Relaxed crystal structures

VAsO4 (P213), relaxed in r2SCAN:
{"group": "P2_13", "cell": {"a": 7.059}, "sites": [["As", "4a", 0.8009, 0.8009, 0.8009], ["V", "4a", 0.1704, 0.1704, 0.1704], ["O", "4a", 0.3022, 0.3022, 0.3022], ["O", "12b", 0.8489, 0.7749, 0.5531]]}

VAsO4 (P21/m), relaxed in r2SCAN:
{"group": "P2_1/m", "cell": {"a": 5.405, "b": 6.821, "c": 5.136, "beta": 95.37}, "sites": [["As", "2e", 0.2094, 0.25, 0.1956], ["V", "2e", 0.6008, 0.25, 0.7257], ["O", "2e", 0.3284, 0.25, 0.8868], ["O", "2e", 0.5042, 0.25, 0.3875], ["O", "4f", 0.7743, 0.0537, 0.8069]]}

VAsO4 (P-1), relaxed in r2SCAN:
{"group": "P-1", "cell": {"a": 5.683, "b": 7.092, "c": 5.156, "alpha": 83.9, "beta": 97.91, "gamma": 89.49}, "sites": [["As", "2i", 0.2147, 0.2976, 0.1991], ["V", "2i", 0.5927, 0.2685, 0.7512], ["O", "2i", 0.3528, 0.3288, 0.9064], ["O", "2i", 0.4858, 0.2451, 0.4182], ["O", "2i", 0.7268, 0.078, 0.8872], ["O", "2i", 0.8035, 0.4517, 0.7723]]}

Rb4V2O7 (P-3m1), relaxed in r2SCAN:
{"group": "P-3m1", "cell": {"a": 6.078, "c": 7.958}, "sites": [["Rb", "2d", "1/3", "2/3", 0.0562], ["Rb", "2d", "1/3", "2/3", 0.5631], ["V", "2c", 0, 0, 0.2294], ["O", "1a", 0, 0, 0], ["O", "6i", 0.1523, 0.8477, 0.2925]]}

Rb4V2O7 (C2/m), relaxed in r2SCAN:
{"group": "C2/m", "cell": {"a": 10.64, "b": 6.438, "c": 7.498, "beta": 103.26}, "sites": [["Rb", "2a", 0, 0, 0], ["Rb", "2c", 0, 0, 0.5], ["Rb", "4i", 0.3257, 0, 0.2987], ["V", "4i", 0.3657, 0, 0.8005], ["O", "2b", 0, 0.5, 0], ["O", "4i", 0.2217, 0, 0.8573], ["O", "8j", 0.1181, 0.2862, 0.3217]]}
